Relaxed structures from a DFT study of atomic H adsorbed on bare Ti(0001)

They can include metastable forms and reference structures, such as a clean host or a free molecule. Learned potentials proposed many of the starting structures, and made any amorphous part.

A slab (HTi64, net moment 13.5 μB), relaxed in rev-vdW-DF2 with the first 32 atoms held:
65
Lattice="11.6682 0 0 -5.8341 10.1049 0 0 0 23.9136" pbc="T T F"
Ti 0 1.684 4.982
Ti 2.917 1.684 4.982
Ti 5.834 1.684 4.982
Ti 8.751 1.684 4.982
Ti -1.459 4.211 4.982
Ti 1.459 4.211 4.982
Ti 4.375 4.211 4.982
Ti 7.293 4.211 4.982
Ti -2.917 6.737 4.982
Ti 0 6.737 4.982
Ti 2.917 6.737 4.982
Ti 5.834 6.737 4.982
Ti -4.375 9.262 4.982
Ti -1.459 9.262 4.982
Ti 1.459 9.262 4.982
Ti 4.375 9.262 4.982
Ti 1.459 0.842 7.287
Ti 4.375 0.842 7.287
Ti 7.293 0.842 7.287
Ti 10.209 0.842 7.287
Ti 0 3.369 7.287
Ti 2.918 3.369 7.287
Ti 5.834 3.369 7.287
Ti 8.751 3.369 7.287
Ti -1.459 5.895 7.287
Ti 1.459 5.895 7.287
Ti 4.375 5.895 7.287
Ti 7.293 5.895 7.287
Ti -2.917 8.421 7.287
Ti 0 8.421 7.287
Ti 2.918 8.421 7.287
Ti 5.834 8.421 7.287
Ti -0.029 1.68 9.665
Ti 2.91 1.713 9.682
Ti 5.844 1.678 9.663
Ti 8.743 1.681 9.7
Ti -1.458 4.227 9.674
Ti 1.469 4.204 9.678
Ti 4.347 4.205 9.682
Ti 7.277 4.227 9.675
Ti -2.93 6.745 9.689
Ti -0.014 6.728 9.674
Ti 5.831 6.726 9.675
Ti 2.908 6.765 9.665
Ti -4.367 9.27 9.675
Ti -1.482 9.269 9.675
Ti 1.458 9.271 9.7
Ti 4.363 9.27 9.697
Ti 1.453 0.852 11.821
Ti 4.391 0.85 11.822
Ti 0.009 3.353 11.82
Ti 5.835 3.352 11.82
Ti 8.756 3.388 11.82
Ti -1.463 5.897 11.845
Ti 1.477 5.895 11.82
Ti 4.365 5.896 11.822
Ti -0.014 8.407 11.82
Ti 5.858 8.407 11.818
Ti 7.308 0.833 11.876
Ti 10.202 0.827 11.877
Ti 2.919 3.368 11.872
Ti 7.301 5.894 11.851
Ti -2.911 8.415 11.851
Ti 2.926 8.434 11.878
H 2.919 10.104 12.948

A slab (HTi64, net moment 4.3 μB), relaxed in vdW-DF2 with the first 32 atoms held:
65
Lattice="11.8977 0 0 -5.9488 10.3037 0 0 0 24.384" pbc="T T F"
Ti 0 1.717 5.08
Ti 2.975 1.717 5.08
Ti 5.949 1.717 5.08
Ti 8.924 1.717 5.08
Ti -1.487 4.294 5.08
Ti 1.487 4.294 5.08
Ti 4.461 4.294 5.08
Ti 7.436 4.294 5.08
Ti -2.975 6.869 5.08
Ti 0 6.869 5.08
Ti 2.975 6.869 5.08
Ti 5.949 6.869 5.08
Ti -4.461 9.445 5.08
Ti -1.487 9.445 5.08
Ti 1.487 9.445 5.08
Ti 4.461 9.445 5.08
Ti 1.487 0.859 7.43
Ti 4.461 0.859 7.43
Ti 7.436 0.859 7.43
Ti 10.41 0.859 7.43
Ti 0 3.435 7.43
Ti 2.975 3.435 7.43
Ti 5.949 3.435 7.43
Ti 8.924 3.435 7.43
Ti -1.487 6.011 7.43
Ti 1.487 6.011 7.43
Ti 4.461 6.011 7.43
Ti 7.436 6.011 7.43
Ti -2.975 8.586 7.43
Ti 0 8.586 7.43
Ti 2.975 8.586 7.43
Ti 5.949 8.586 7.43
Ti -0.031 1.717 9.854
Ti 2.964 1.74 9.872
Ti 5.953 1.714 9.853
Ti 8.915 1.716 9.895
Ti -1.488 4.311 9.861
Ti 1.487 4.293 9.87
Ti 4.437 4.293 9.872
Ti 7.413 4.31 9.862
Ti -2.991 6.88 9.874
Ti -0.016 6.861 9.861
Ti 2.961 6.896 9.854
Ti 5.941 6.86 9.862
Ti -4.457 9.456 9.862
Ti -1.514 9.458 9.863
Ti 1.485 9.453 9.895
Ti 4.446 9.454 9.89
Ti 8.92 3.468 12.049
Ti -0.03 8.574 12.048
Ti 5.973 8.572 12.048
Ti 10.4 0.848 12.107
Ti 1.469 0.872 12.053
Ti 4.473 0.873 12.057
Ti 7.442 0.856 12.106
Ti -0.003 3.417 12.053
Ti 2.968 3.439 12.091
Ti 5.942 3.418 12.056
Ti -1.499 6.018 12.071
Ti 1.502 6.022 12.053
Ti 4.441 6.02 12.055
Ti 7.439 6.015 12.075
Ti -2.976 8.583 12.076
Ti 2.978 8.601 12.108
H 8.918 0.003 13.167

A slab (HTi64, net moment 2.9 μB), relaxed in RPBE with the first 32 atoms held:
65
Lattice="11.8731 0 0 -5.9366 10.2824 0 0 0 24.3336" pbc="T T F"
Ti 0 1.714 5.069
Ti 2.969 1.714 5.069
Ti 5.936 1.714 5.069
Ti 8.905 1.714 5.069
Ti -1.484 4.285 5.069
Ti 1.484 4.285 5.069
Ti 4.452 4.285 5.069
Ti 7.421 4.285 5.069
Ti -2.969 6.855 5.069
Ti 0 6.855 5.069
Ti 2.969 6.855 5.069
Ti 5.936 6.855 5.069
Ti -4.452 9.425 5.069
Ti -1.484 9.425 5.069
Ti 1.484 9.425 5.069
Ti 4.452 9.425 5.069
Ti 1.484 0.857 7.415
Ti 4.452 0.857 7.415
Ti 7.421 0.857 7.415
Ti 10.388 0.857 7.415
Ti 0 3.428 7.415
Ti 2.969 3.428 7.415
Ti 5.936 3.428 7.415
Ti 8.905 3.428 7.415
Ti -1.484 5.998 7.415
Ti 1.484 5.998 7.415
Ti 4.452 5.998 7.415
Ti 7.421 5.998 7.415
Ti -2.969 8.569 7.415
Ti 0 8.569 7.415
Ti 2.969 8.569 7.415
Ti 5.936 8.569 7.415
Ti -0.021 1.701 9.857
Ti 2.97 1.731 9.863
Ti 5.958 1.701 9.858
Ti 8.905 1.709 9.87
Ti -1.478 4.293 9.853
Ti 1.5 4.275 9.863
Ti 4.438 4.277 9.863
Ti 7.419 4.293 9.852
Ti -0.005 6.845 9.853
Ti 5.943 6.844 9.853
Ti -2.967 6.855 9.866
Ti 2.97 6.88 9.857
Ti -4.439 9.425 9.853
Ti -1.493 9.425 9.852
Ti 1.49 9.428 9.87
Ti 4.447 9.428 9.872
Ti 8.907 3.436 12.05
Ti -0.006 8.563 12.049
Ti 5.949 8.562 12.048
Ti 7.45 0.84 12.108
Ti 10.362 0.841 12.107
Ti 1.478 0.859 12.052
Ti 4.462 0.857 12.052
Ti 0 3.418 12.052
Ti 2.971 3.427 12.09
Ti 5.941 3.42 12.051
Ti -1.483 5.997 12.069
Ti 1.493 6.003 12.051
Ti 4.448 6.004 12.053
Ti 7.424 5.997 12.068
Ti -2.965 8.568 12.069
Ti 2.969 8.599 12.108
H 8.906 -0.001 13.183
